Relaxed structures from a DFT study of these cases:
- solid Ta(tBu-amd)2(NtBu)F; molecular crystal, 4 formula units per primitive cell, an ordered model of a disordered crystal
- gaseous Ta(tBu-amd)2(NtBu)F; 4 formula units per primitive cell, an ordered model of a disordered crystal

They can include metastable forms, forms that only their symmetry keeps from distorting, and reference structures, such as a clean host or a free molecule. Many lattices were held, and may come from another functional.

The crystal (TaC24H51N5F), relaxed in rev-vdW-DF2 with the lattice free:
{"group": "P2_1/c", "cell": {"a": 17.268, "b": 10.117, "c": 16.198, "beta": 94.75}, "sites": [["C", "4e", 0.0165, 0.2395, 0.9576], ["C", "4e", 0.037, 0.5927, 0.1911], ["C", "4e", 0.0712, 0.7083, 0.5572], ["C", "4e", 0.0836, 0.193, 0.6973], ["C", "4e", 0.0861, 0.5964, 0.6213], ["C", "4e", 0.0986, 0.6614, 0.4739], ["C", "4e", 0.1049, 0.5876, 0.1382], ["C", "4e", 0.1625, 0.1207, 0.7057], ["C", "4e", 0.1798, 0.5336, 0.8637], ["C", "4e", 0.1861, 0.082, 0.7962], ["C", "4e", 0.222, 0.2205, 0.6775], ["C", "4e", 0.2284, 0.124, 0.4739], ["C", "4e", 0.2496, 0.0009, 0.4256], ["C", "4e", 0.2886, 0.0372, 0.0199], ["C", "4e", 0.2932, 0.725, 0.9769], ["C", "4e", 0.3189, 0.7256, 0.396], ["C", "4e", 0.3223, 0.0341, 0.3806], ["C", "4e", 0.3354, 0.5766, 0.563], ["C", "4e", 0.3405, 0.5486, 0.6565], ["C", "4e", 0.4141, 0.0749, 0.7728], ["C", "4e", 0.4163, 0.0128, 0.6861], ["C", "4e", 0.4191, 0.5766, 0.5367], ["C", "4e", 0.4401, 0.1185, 0.6244], ["C", "4e", 0.4767, 0.5995, 0.1911], ["F", "4e", 0.2379, 0.749, 0.2101], ["H", "4e", 0.0137, 0.0394, 0.338], ["H", "4e", 0.02, 0.6954, 0.1998], ["H", "4e", 0.0252, 0.1648, 0.4898], ["H", "4e", 0.0388, 0.1465, 0.7318], ["H", "4e", 0.0453, 0.1626, 0.9974], ["H", "4e", 0.0469, 0.2432, 0.9007], ["H", "4e", 0.0519, 0.55, 0.2525], ["H", "4e", 0.052, 0.5078, 0.602], ["H", "4e", 0.0616, 0.2002, 0.6316], ["H", "4e", 0.0695, 0.568, 0.4545], ["H", "4e", 0.0705, 0.6256, 0.6833], ["H", "4e", 0.0848, 0.7359, 0.4253], ["H", "4e", 0.0921, 0.2055, 0.221], ["H", "4e", 0.1286, 0.5528, 0.8983], ["H", "4e", 0.1482, 0.5701, 0.6273], ["H", "4e", 0.1484, 0.0048, 0.8192], ["H", "4e", 0.1617, 0.6452, 0.4795], ["H", "4e", 0.1666, 0.0508, 0.3215], ["H", "4e", 0.176, 0.106, 0.5067], ["H", "4e", 0.1835, 0.1688, 0.837], ["H", "4e", 0.1901, 0.6203, 0.8251], ["H", "4e", 0.2015, 0.2362, 0.1173], ["H", "4e", 0.2177, 0.2087, 0.4319], ["H", "4e", 0.2298, 0.1984, 0.2229], ["H", "4e", 0.23, 0.0425, 0.0418], ["H", "4e", 0.246, 0.0438, 0.8012], ["H", "4e", 0.2764, 0.1497, 0.52], ["H", "4e", 0.2782, 0.1724, 0.6716], ["H", "4e", 0.2821, 0.0281, 0.952], ["H", "4e", 0.2826, 0.7361, 0.8427], ["H", "4e", 0.2826, 0.5425, 0.6795], ["H", "4e", 0.3131, 0.1276, 0.3461], ["H", "4e", 0.3172, 0.6177, 0.3927], ["H", "4e", 0.3182, 0.1318, 0.0348], ["H", "4e", 0.3363, 0.542, 0.8359], ["H", "4e", 0.3709, 0.046, 0.169], ["H", "4e", 0.3729, 0.0475, 0.4261], ["H", "4e", 0.3729, 0.6275, 0.6912], ["H", "4e", 0.3729, 0.1582, 0.772], ["H", "4e", 0.3792, 0.743, 0.8893], ["H", "4e", 0.3961, 0.0002, 0.8169], ["H", "4e", 0.3982, 0.2008, 0.62], ["H", "4e", 0.4218, 0.5779, 0.4693], ["H", "4e", 0.4423, 0.0748, 0.5623], ["H", "4e", 0.4492, 0.0135, 0.0603], ["H", "4e", 0.4514, 0.6627, 0.5633], ["H", "4e", 0.4598, 0.6764, 0.2344], ["H", "4e", 0.4651, 0.0624, 0.2873], ["H", "4e", 0.472, 0.1118, 0.7954], ["H", "4e", 0.4797, 0.6451, 0.1296], ["H", "4e", 0.498, 0.1592, 0.6443], ["N", "4e", 0.119, 0.6747, 0.0811], ["N", "4e", 0.1645, 0.0026, 0.6512], ["N", "4e", 0.2642, 0.6043, 0.988], ["N", "4e", 0.2969, 0.7063, 0.5483], ["N", "4e", 0.3419, 0.5428, 0.1582], ["Ta", "4e", 0.2537, 0.626, 0.1204]]}

A free molecule (24 C, 1 F, 51 H, 5 N and 1 Ta atoms), relaxed in rev-vdW-DF2:
82
pbc="F F F"
H 1.755 0.523 3.59
H 3.379 1.207 3.896
H 3.194 -0.216 2.836
H 4.41 1.039 0.943
H 4.589 2.476 1.985
H 3.786 2.616 0.392
H 1.808 3.692 1.561
H 0.944 2.809 2.85
H 2.575 3.476 3.162
H -2.388 4.561 1.628
H -1.264 3.378 2.342
H -3.015 3.039 2.281
H -3.077 2.533 -1.503
H -3.632 3.931 -0.549
H -4.062 2.283 -0.043
H 0.031 3.747 0.126
H -1.313 4.787 -0.431
H -0.767 3.402 -1.421
H -3.066 -2.314 1.412
H -1.791 -2.891 0.309
H -2.037 -3.681 1.894
H 0.375 -3.401 2.398
H 0.613 -2.616 0.807
H 1.154 -1.794 2.293
H -0.586 -0.788 3.894
H -1.089 -2.493 4.036
H -2.302 -1.244 3.71
H -1.656 1.196 -3.084
H -2.789 0.348 -4.182
H -1.03 0.14 -4.361
H -1.563 -2.441 -4.222
H -3.248 -2.244 -3.718
H -2.102 -3.092 -2.651
H -3.22 -1.512 -0.991
H -4.029 -0.549 -2.259
H -2.926 0.243 -1.097
H 3.336 -0.489 -3.039
H 4.743 -0.947 -2.047
H 3.64 0.353 -1.506
H 3.147 -0.792 0.746
H 4.472 -1.862 0.191
H 2.934 -2.562 0.758
H 2.239 -3.746 -1.384
H 3.99 -3.466 -1.512
H 2.952 -3.124 -2.899
H -2.925 0.866 3.047
H -3.511 -0.493 2.068
H -3.827 1.173 1.548
H 0.734 -2.981 -3.593
H 1.878 -1.636 -3.788
H 0.192 -1.437 -4.283
F 0.619 1.631 -1.711
N 1.668 1.076 0.957
N -1.381 1.501 0.431
N -0.913 -0.492 1.25
N -0.706 -0.968 -1.787
N 1.425 -1.198 -1.158
C 2.735 0.739 3.135
C 3.921 1.968 1.271
C 1.933 2.997 2.405
C -2.175 3.486 1.734
C -3.261 2.895 -0.481
C -0.937 3.753 -0.396
C -2.042 -2.714 1.366
C 0.372 -2.437 1.865
C -1.272 -1.552 3.493
C -1.841 0.258 -3.628
C -2.208 -2.251 -3.356
C -3.097 -0.667 -1.683
C 3.689 -0.626 -2.007
C 3.38 -1.719 0.211
C 3.004 -3.074 -1.805
C -3.089 0.516 2.016
C 0.846 -1.888 -3.532
C 2.555 1.673 1.921
C -1.955 2.865 0.338
C -1.002 -1.765 1.99
C -1.915 -0.918 -2.635
C 2.844 -1.651 -1.227
C -1.795 0.513 1.241
C 0.487 -1.382 -2.154
Ta 0.457 0.428 -0.206
